Relaxed structures: amorphous Zr68La32 oxide

A learned potential made each cell by melting and quenching, and DFT then relaxed it at 0 K.

A cell of the glass, with its volume free (La12O66Zr24), relaxed in r2SCAN+rVV10:
102
Lattice="11.1579 0 0 0 11.1579 0 0 0 11.1579" pbc="T T T"
La 11.026 4.633 0.055
Zr 3.04 3.538 0.249
O 5.003 10.559 0.18
O 8.927 6.063 0.473
O 7.813 11.063 0.83
La 4.934 6.485 0.979
La 5.892 1.65 1.09
O 2.719 5.373 1.127
O 5.489 4.24 1.194
Zr 7.632 4.521 1.214
O 1.21 2.808 1.337
La 10.28 8.075 1.309
Zr 6.374 9.695 1.424
La 10.256 1.281 1.526
O 9.401 3.685 1.78
O 3.738 2.586 2.029
O 0.049 5.917 2.018
O 1.936 0.229 2.115
O 1.694 8.376 2.236
Zr 1.88 6.321 2.639
O 10.678 10.204 2.614
O 7.127 5.843 2.734
O 5.693 8.153 2.692
O 8.074 9.167 2.757
O 5.634 11.099 2.811
O 6.992 2.966 2.851
Zr 2.071 2.051 3.105
O 8.683 0.867 3.255
O 3.865 6.407 3.456
Zr 1.432 10.047 3.52
La 4.894 4.086 3.64
O 9.498 7.22 3.731
O 0.066 2.328 3.765
O 1.978 4.449 3.777
La 10.346 4.56 3.757
Zr 7.46 7.495 3.78
Zr 9.266 10.28 4.007
O 3.96 1.918 4.529
O 0.867 6.673 4.547
O 3.29 9.571 4.519
Zr 7.786 2.169 4.603
O 1.519 0.595 4.745
Zr 4.398 7.857 4.729
Zr 4.997 11.156 4.716
O 0.001 9.389 4.965
O 5.877 9.301 5.171
O 6.531 3.784 5.348
O 6.28 6.848 5.449
O 6.601 0.856 5.492
O 9.296 3.166 5.473
O 9.483 0.519 5.648
Zr 10.461 7.52 5.589
O 8.586 8.929 5.615
Zr 1.988 5.352 5.721
Zr 0.09 1.844 5.848
O 0.452 4 5.933
O 3.65 4.306 5.961
O 9.111 5.845 6.009
O 3.209 7.148 6.186
Zr 3.772 2.358 6.59
O 4.098 0.242 6.666
Zr 7.023 5.18 6.676
Zr 6.808 8.631 6.967
La 2.245 9.958 7.01
O 1.901 2.158 7.105
O 0.367 0.103 7.208
O 0.502 6.204 7.157
Zr 9.664 10.381 7.179
Zr 10.131 4.588 7.305
O 10.632 8.609 7.386
O 10.372 2.645 7.843
O 5.495 5.203 7.9
O 5.064 8.912 7.883
O 5.151 2.483 8.046
O 8.073 3.997 8.024
O 7.485 6.996 7.951
O 7.86 9.824 8.159
La 3.947 6.92 8.618
O 1.949 8.317 8.732
O 9.578 0.411 8.827
La 5.085 0.173 8.995
Zr 0.112 7.43 8.97
O 9.996 5.708 9.122
La 0.794 1.431 9.247
Zr 8.603 2.285 9.197
O 2.634 10.986 9.26
Zr 5.607 3.934 9.54
O 7.235 0.84 9.651
Zr 8.101 6.915 9.937
O 9.622 8.381 9.89
O 1.591 3.513 9.985
O 4 4.969 10.081
Zr 8.621 10.329 10.26
O 4.491 2.359 10.5
O 10.027 2.464 10.548
O 6.558 5.762 10.496
O 7.352 3.248 10.679
O 3.995 7.932 10.704
O 0.678 7.272 10.882
O 7.32 8.56 11.021
La 2.453 9.454 11.026
O 10.463 10.612 11.093

A cell of the glass, with its volume free (La10O63Zr24), relaxed in r2SCAN+rVV10:
97
Lattice="10.9241 0 0 0 10.9241 0 0 0 10.9241" pbc="T T T"
O 7.631 10.5 0.332
O 4.483 2.553 0.445
O 0.361 10.207 0.531
O 9.711 1.847 0.637
Zr 2.728 3.847 0.64
O 6.96 2.518 0.665
O 1.884 2.016 0.869
O 9.152 5.419 1.043
Zr 7.43 6.413 1.011
Zr 3.491 0.729 1.064
O 6.172 8.193 1.115
O 0.926 7.644 1.328
O 5.232 10.542 1.349
O 6.086 4.767 1.417
O 1.198 4.878 1.473
O 2.679 9.857 1.787
Zr 4.334 8.593 1.962
O 9.151 9.019 2.036
La 10.122 3.501 2.183
Zr 5.708 2.713 2.313
O 3.651 6.702 2.251
O 3.821 4.052 2.445
La 7.179 10.058 2.775
O 4.1 1.425 2.931
Zr 1.514 6.437 2.88
O 6.996 6.564 3.041
La 0.234 9.611 3.004
Zr 5.153 5.633 3.169
O 6.851 1.434 3.395
O 8.499 3.745 3.72
O 10.674 5.893 3.811
O 4.993 9.139 3.776
O 1.277 0.454 4.059
O 2.036 8.028 4.114
O 0.579 3.057 4.179
O 5.572 3.967 4.277
O 2.211 5.291 4.433
O 9.389 0.596 4.507
La 3.071 3.003 4.528
La 8.671 6.835 4.738
La 3.251 10.378 4.706
Zr 8.061 2.243 4.864
O 7.448 8.999 5.002
O 4.879 6.447 5.064
O 10.156 8.715 5.147
Zr 0.272 4.655 5.494
Zr 0.364 1.373 5.67
Zr 2.877 6.725 5.876
O 4.617 2.234 6.15
O 9.734 2.768 6.146
Zr 8.847 10.11 6.052
O 9.498 5.317 6.294
O 2.192 0.666 6.425
O 7.48 0.727 6.418
O 3.468 4.635 6.402
Zr 5.482 4.709 6.389
O 7.126 3.338 6.469
La 5.649 8.465 6.451
O 2.983 8.757 6.567
O 1.34 3.206 6.707
O 1.137 6.266 6.731
O 6.875 6.175 6.95
O 10.571 10.818 6.9
O 4.922 10.659 7.094
Zr 6.006 1.656 7.452
La 0.409 8.52 7.452
O 8.619 8.501 7.506
O 4.244 6.621 7.601
Zr 8.813 3.827 7.725
Zr 2.765 3.685 8.145
Zr 3.163 10.897 8.054
O 4.988 3.64 8.287
Zr 7.778 7.044 8.644
O 2.76 1.829 8.748
O 9.104 5.525 8.869
O 5.935 8.317 8.944
O 9.737 2.607 8.966
O 7.277 3.023 9.015
O 1.633 9.959 8.961
O 6.406 0.594 9.226
O 9.445 10.888 9.517
Zr 4.281 6.838 9.555
O 2.211 7.039 9.628
O 1.509 4.035 9.739
O 10.797 8.185 9.754
La 0.476 1.299 9.877
O 6.41 5.87 10.009
O 3.921 10.878 10.087
Zr 8.206 1.49 10.229
Zr 5.857 3.849 10.283
O 3.956 4.911 10.26
La 0.005 5.897 10.386
Zr 5.817 9.91 10.361
O 8.336 7.682 10.509
Zr 1.769 8.79 10.719
O 3.925 8.459 10.782
Zr 9.443 9.414 10.899

A cell of the glass, with its volume free (La12O66Zr24), relaxed in r2SCAN+rVV10:
102
Lattice="11.2604 0 0 0 11.2604 0 0 0 11.2604" pbc="T T T"
O 4.54 8.571 0.049
Zr 8.105 8.778 0.11
O 6.178 1.619 0.312
Zr 2.413 8.214 0.356
O 7.025 10.367 0.765
Zr 3.143 4.829 0.973
O 6.864 7.453 1.125
O 8.572 1.485 1.299
Zr 0.902 2.563 1.274
Zr 8.913 3.556 1.257
O 7.113 4.712 1.386
O 4.553 3.405 1.536
O 9.796 5.55 1.452
O 9.133 8.235 1.842
O 4.794 0.032 1.949
O 0.228 10.175 1.904
O 0.707 6.923 2.109
O 1.481 4.388 2.232
O 2.869 8.644 2.238
Zr 6.959 0.564 2.354
O 1.981 1.334 2.436
O 3.905 6.115 2.371
Zr 8.061 6.405 2.407
La 5.241 8.774 2.442
O 10.559 2.999 2.506
Zr 10.888 8.52 2.815
Zr 3.945 1.639 2.96
Zr 11.047 5.184 3.224
O 8.576 4.324 3.408
O 5.977 2.034 3.511
O 6.755 10.194 3.588
La 5.345 4.551 3.715
Zr 2.666 7.096 3.769
O 8.376 0.954 3.91
O 9.797 6.76 3.953
O 6.872 6.851 4
O 3.472 3.263 4.092
La 1.484 10.853 4.202
Zr 9.858 2.257 4.34
O 1.235 8.495 4.389
O 10.247 9.411 4.535
O 3.654 0.488 4.578
O 4.095 8.305 4.553
O 1.09 6.006 4.662
O 10.866 4.039 4.954
La 8.151 9.013 4.982
O 11.203 1.089 5.091
O 3.666 5.719 5.097
La 2.011 4.061 5.634
La 6.899 1.336 5.685
La 8.604 5.01 5.733
O 8.75 2.615 6.01
Zr 0.036 7.66 5.988
O 6.187 4.713 6.161
La 5.118 7.204 6.223
O 5.519 10.753 6.557
O 1.973 11.188 6.579
Zr 3.857 0.579 6.664
O 4.565 2.444 6.661
O 9.592 6.933 6.802
O 8.156 10.683 6.786
O 7.279 8.021 7.022
O 0.052 9.269 7.071
La 10.422 0.308 7.298
O 1.486 6.941 7.288
Zr 4.973 4.179 7.784
O 2.716 4.016 8.031
Zr 6.65 9.805 7.98
O 0.058 2.631 8.079
O 4.142 6.064 8.083
O 8.812 4.813 8.185
O 4.851 8.73 8.21
La 2.069 9.449 8.31
Zr 8.274 6.785 8.541
O 3.554 0.325 8.725
Zr 2.086 5.85 8.852
O 6.497 5.919 8.88
O 9.117 1.535 9.03
O 0.526 10.997 9.098
Zr 9.871 3.472 9.203
La 1.853 1.907 9.283
O 5.475 3.123 9.319
O 0.103 5.397 9.341
O 6.642 11.211 9.413
O 2.928 7.6 9.607
O 7.052 8.396 9.624
Zr 5.068 7.229 9.719
O 9.236 7.11 10.321
Zr 8.007 0.933 10.589
O 8.029 3.239 10.642
O 9.334 10.401 10.724
O 4.599 5.379 10.846
La 4.7 10.995 10.836
O 2.268 10.092 10.896
O 0.351 8.286 10.968
O 1.857 6.046 11.122
Zr 10.998 6.289 11.14
Zr 0.121 10.482 11.077
O 0.393 1.199 11.197
O 2.326 3.173 11.197
Zr 5.969 3.657 11.185
O 10.566 3.709 11.177

A cell of the glass, with its volume free (La10O63Zr24), relaxed in r2SCAN+rVV10:
97
Lattice="11.0599 0 0 0 11.0599 0 0 0 11.0599" pbc="T T T"
O 7.396 2.153 0.273
La 0.949 3.422 0.53
O 1.929 10.654 0.542
La 5.241 3.555 0.706
O 1.278 5.829 0.694
O 10.997 8.871 0.81
O 4.012 1.363 1.133
O 0.146 1.399 1.285
Zr 9.214 1.793 1.381
O 7.893 7.863 1.392
O 9.088 10.822 1.432
La 10.243 6.719 1.598
O 3.083 3.796 1.83
O 9.726 3.815 1.805
O 7.002 5.06 1.93
O 4.607 7.61 1.861
O 6.427 10.627 1.882
La 3.893 9.946 1.952
Zr 0.238 10.597 2.042
Zr 6.199 6.806 2.64
La 2.78 6.023 2.653
Zr 8.052 9.491 2.68
O 7.919 2.135 2.987
O 1.748 9.715 3.073
Zr 3.504 2.233 3.16
Zr 8.269 4.159 3.242
O 5.51 2.998 3.34
O 1.779 1.365 3.422
O 0.692 6.912 3.387
O 9.995 9.352 3.491
O 9.273 5.945 3.617
O 10.302 0.956 3.706
O 0.912 4.212 3.71
O 4.903 5.618 3.707
O 4.564 0.495 3.753
O 7.047 8.049 3.949
Zr 6.394 1.21 4.041
O 7.687 10.712 4.388
Zr 0.46 2.412 4.507
O 2.988 7.64 4.461
Zr 1.153 8.593 4.62
O 9.65 3.459 4.905
Zr 10.878 5.542 4.86
O 3.419 3.295 4.993
O 7.3 4.711 5.06
Zr 5.231 4.227 5.198
Zr 9.618 10.81 5.19
O 10.746 7.467 5.686
O 6.437 2.328 5.8
O 0.33 10.123 5.87
La 7.859 7.077 6.111
O 1.628 5.406 6.173
Zr 3.084 6.737 6.253
O 5.087 6.085 6.359
O 0.721 2.192 6.481
O 9.63 5.368 6.537
O 8.977 9.272 6.488
Zr 8.316 3.611 6.622
O 1.942 8.355 6.71
O 8.996 0.816 6.845
O 5.864 10.967 7.347
O 4.786 3.762 7.359
Zr 10.947 8.643 7.404
La 2.403 3.379 7.561
Zr 7.673 10.301 7.715
Zr 5.488 1.844 7.799
O 7.348 5.13 7.779
O 6.814 8.484 7.779
O 3.556 1.442 8.081
O 9.678 3.596 8.23
O 9.379 7.42 8.216
O 7.411 2.462 8.325
O 3.506 6.651 8.281
La 10.749 1.327 8.544
Zr 10.367 5.622 8.497
Zr 5.353 5.437 8.615
La 4.439 8.921 8.72
O 10.8 10.032 8.914
O 0.722 7.374 9.026
O 1.045 4.726 9.14
O 2.527 10.276 9.082
O 5.678 7.14 9.691
O 1.675 2.069 9.804
Zr 8.227 3.595 9.815
O 7.65 10.301 9.759
O 5.273 1.648 9.909
O 3.799 4.721 10
Zr 2.316 6.181 9.953
La 7.805 7.602 9.987
Zr 3.245 0.809 10.134
O 6.483 4.578 10.155
O 9.279 5.492 10.204
Zr 1.209 9.224 10.286
O 9.787 2.389 10.48
O 2.803 8.026 10.636
O 4.793 10.241 10.642
Zr 6.468 0.286 11.027

A cell of the glass, with its volume free (La12O66Zr24), relaxed in r2SCAN+rVV10:
102
Lattice="11.1846 0 0 0 11.1846 0 0 0 11.1846" pbc="T T T"
O 5.3 10.335 0.038
O 2.372 2.934 0.06
O 10.395 5.387 0.12
La 6.671 3.238 0.225
O 5.425 6.328 0.16
O 8.215 0.02 0.447
O 2.726 0.342 0.425
O 0.106 0.958 0.638
La 4.256 8.494 0.734
O 2.006 8.703 0.769
O 8.99 2.596 0.881
O 7.881 5.25 0.959
La 3.57 4.728 1.159
Zr 8.594 9.164 1.163
O 10.743 9.567 1.326
Zr 4.635 0.576 1.391
Zr 1.618 1.92 1.736
Zr 9.64 4.457 1.748
O 6.687 8.447 1.673
O 0.353 3.55 1.927
O 6.353 1.563 2.002
O 5.651 4.443 2.14
Zr 6.56 6.384 2.083
La 0.554 7.475 2.116
O 3.66 2.192 2.263
O 9.114 7.514 2.305
Zr 8.302 1.172 2.434
O 4.389 10.204 2.619
O 1.585 0.076 2.714
O 2.149 5.541 2.729
O 4.559 6.976 2.692
O 8.773 10.432 2.846
Zr 10.869 10.717 3.234
O 8.307 3.315 3.263
O 10.439 5.535 3.32
O 10.12 1.423 3.524
O 1.727 2.466 3.945
Zr 0.819 4.294 3.949
La 5.796 2.971 4.008
O 7.029 6.874 3.992
O 10.773 8.823 3.961
La 5.885 9.173 4.05
O 2.082 8.016 4.071
Zr 3.371 6.479 4.322
Zr 9.154 7.459 4.424
Zr 2.615 0.588 4.493
O 7.582 1.016 4.508
O 4.65 0.976 4.669
O 4.631 4.872 4.934
Zr 9.085 2.582 5.078
O 0.735 10.898 5.069
O 8.161 9.088 5.187
O 1.918 5.312 5.266
O 10.696 3.811 5.605
O 4.689 7.701 5.592
Zr 0.961 8.829 5.641
O 8.65 6.007 5.766
O 10.876 7.163 5.779
O 7.429 3.479 5.936
O 3.104 10.137 5.88
La 6.375 5.967 6.191
O 2.682 1.489 6.348
Zr 7.959 10.849 6.26
O 9.455 1.095 6.441
O 5.805 10.113 6.353
Zr 4.785 0.88 6.711
La 2.959 3.908 6.82
Zr 10.245 5.562 6.932
O 2.26 7.969 7.069
Zr 4.105 8.971 7.139
O 5.098 2.841 7.217
O 11.053 9.663 7.214
O 6.803 1.028 7.386
La 0.503 0.814 7.509
O 4.036 5.704 7.681
Zr 7.165 3.055 7.962
O 8.81 4.46 8.104
O 0.925 5.471 8.12
O 8.285 9.994 8.055
O 9.793 7.008 8.326
O 6.497 7.037 8.379
O 4.334 11.114 8.455
O 2.189 2.628 8.651
Zr 9.94 8.985 8.76
Zr 1.934 7.132 8.901
O 3.9 8.094 9.134
O 10.646 2.278 9.181
O 6.275 4.406 9.308
Zr 4.98 6.201 9.312
O 1.759 11.088 9.291
O 7.81 1.966 9.624
La 6.641 10.956 9.556
O 0.642 8.415 9.722
Zr 3.156 1.3 9.786
O 10.389 10.687 9.835
La 8.349 6.117 9.863
La 0.725 4.032 10.013
O 2.783 5.853 10.312
O 8.668 8.426 10.462
Zr 9.657 1.257 10.551
O 4.991 1.739 10.686
Zr 1.002 10.241 11.036
